Relaxed crystal structures

Rb2Cu2ZrTe4 (C222), relaxed in r2SCAN+rVV10:
{"group": "C222", "cell": {"a": 6.181, "b": 14.718, "c": 6.178}, "sites": [["Rb", "4k", 0.25, 0.25, 0.2468], ["Cu", "2a", 0, 0, 0], ["Cu", "2c", 0.5, 0, 0.5], ["Zr", "2b", 0, 0.5, 0], ["Te", "8l", 0.2399, 0.1024, 0.7398]]}

Rb2CuAs (Cmcm), relaxed in r2SCAN+rVV10:
{"group": "Cmcm", "cell": {"a": 10.462, "b": 7.623, "c": 6.056}, "sites": [["Rb", "8g", 0.1676, 0.6492, 0.25], ["Cu", "4a", 0, 0, 0], ["As", "4c", 0, 0.2307, 0.25]]}

Rb3BAs2 (Immm), relaxed in r2SCAN+rVV10:
{"group": "Immm", "cell": {"a": 5.468, "b": 8.072, "c": 9.371}, "sites": [["Rb", "2a", 0, 0, 0], ["Rb", "4j", 0.5, 0, 0.3027], ["B", "2c", 0.5, 0.5, 0], ["As", "4h", 0, 0.2311, 0.5]]}

CsRbPt (P63/mmc), relaxed in r2SCAN+rVV10:
{"group": "P6_3/mmc", "cell": {"a": 5.613, "c": 7.498}, "sites": [["Cs", "2a", 0, 0, 0], ["Rb", "2d", "1/3", "2/3", 0.75], ["Pt", "2c", "1/3", "2/3", 0.25]]}

Rb6PtTe2 (Immm), relaxed in r2SCAN+rVV10:
{"group": "Immm", "cell": {"a": 5.837, "b": 17.399, "c": 8.262}, "sites": [["Rb", "4j", 0.5, 0, 0.2304], ["Rb", "8l", 0, 0.1592, 0.2403], ["Pt", "2a", 0, 0, 0], ["Te", "4g", 0, 0.3354, 0]]}

Cs3RbPtTe (Pmn21), relaxed in r2SCAN+rVV10:
{"group": "Pmn2_1", "cell": {"a": 5.579, "b": 8.811, "c": 10.415}, "sites": [["Cs", "2a", 0, 0.9349, 0.42], ["Cs", "2a", 0, 0.7822, 0.8124], ["Cs", "2a", 0, 0.2589, 0.686], ["Rb", "2a", 0, 0.3755, 0.0712], ["Pt", "2a", 0, 0.0007, 0.097], ["Te", "2a", 0, 0.5053, 0.3899]]}

Cs3RbPtTe (P21/m), relaxed in r2SCAN+rVV10:
{"group": "P2_1/m", "cell": {"a": 8.747, "b": 5.517, "c": 10.613, "beta": 88.91}, "sites": [["Cs", "2e", 0.647, 0.25, 0.0563], ["Cs", "2e", 0.0249, 0.25, 0.8314], ["Cs", "2e", 0.5272, 0.25, 0.6983], ["Rb", "2e", 0.1641, 0.25, 0.4075], ["Pt", "2e", 0.2548, 0.25, 0.101], ["Te", "2e", 0.7554, 0.25, 0.3902]]}

Cs4PtTe (Pmn21), relaxed in r2SCAN+rVV10:
{"group": "Pmn2_1", "cell": {"a": 5.637, "b": 8.821, "c": 10.715}, "sites": [["Cs", "2a", 0, 0.9343, 0.42], ["Cs", "2a", 0, 0.7792, 0.8229], ["Cs", "2a", 0, 0.2663, 0.6819], ["Cs", "2a", 0, 0.3596, 0.0713], ["Pt", "2a", 0, -0.0134, 0.0982], ["Te", "2a", 0, 0.5029, 0.3875]]}

Cs5RbPtTe2 (Amm2), relaxed in r2SCAN+rVV10:
{"group": "Amm2", "cell": {"a": 5.332, "b": 16.417, "c": 9.314}, "sites": [["Cs", "4d", 0, 0.1196, 0.8775], ["Cs", "2b", 0.5, 0, 0.5946], ["Cs", "4e", 0.5, 0.3001, 0.6903], ["Rb", "2a", 0, 0, 0.2397], ["Pt", "2b", 0.5, 0, -0.0008], ["Te", "4d", 0, 0.164, 0.4882]]}

Cs3RbPtTe (Pmc21), relaxed in r2SCAN+rVV10:
{"group": "Pmc2_1", "cell": {"a": 5.562, "b": 10.661, "c": 8.735}, "sites": [["Cs", "2a", 0, 0.1547, 0.14], ["Cs", "2a", 0, 0.5744, 0.0447], ["Cs", "2b", 0.5, 0.9289, 0.9916], ["Rb", "2b", 0.5, 0.3106, 0.8418], ["Pt", "2a", 0, 0.8583, 0.2531], ["Te", "2b", 0.5, 0.6375, 0.7498]]}

Cs5RbPtTe2 (Pnma), relaxed in r2SCAN+rVV10:
{"group": "Pnma", "cell": {"a": 26.665, "b": 5.673, "c": 10.809}, "sites": [["Rb", "4c", 0.0508, 0.25, 0.4247], ["Cs", "4c", 0.3706, 0.25, 0.4248], ["Cs", "4c", 0.7299, 0.25, 0.4231], ["Cs", "4c", 0.0094, 0.25, 0.8182], ["Cs", "4c", 0.3353, 0.25, 0.8099], ["Cs", "4c", 0.6781, 0.25, 0.8235], ["Pt", "4c", 0.747, 0.25, 0.0992], ["Te", "4c", 0.0884, 0.25, 0.1148], ["Te", "4c", 0.4145, 0.25, 0.1023]]}

Cs5RbPtTe2 (Pm), relaxed in r2SCAN+rVV10:
{"group": "Pm", "cell": {"a": 9.041, "b": 5.623, "c": 9.248, "beta": 119.22}, "sites": [["Rb", "1a", 0.269, 0, 0.021], ["Cs", "1a", 0.9589, 0, 0.2354], ["Cs", "1a", 0.7544, 0, 0.7113], ["Cs", "1b", 0.5667, 0.5, 0.0019], ["Cs", "1b", 0.9856, 0.5, 0.5589], ["Cs", "1b", 0.4286, 0.5, 0.4141], ["Pt", "1a", 0.6546, 0, 0.3234], ["Te", "1a", 0.3243, 0, 0.665], ["Te", "1b", 0.0074, 0.5, -0.007]]}
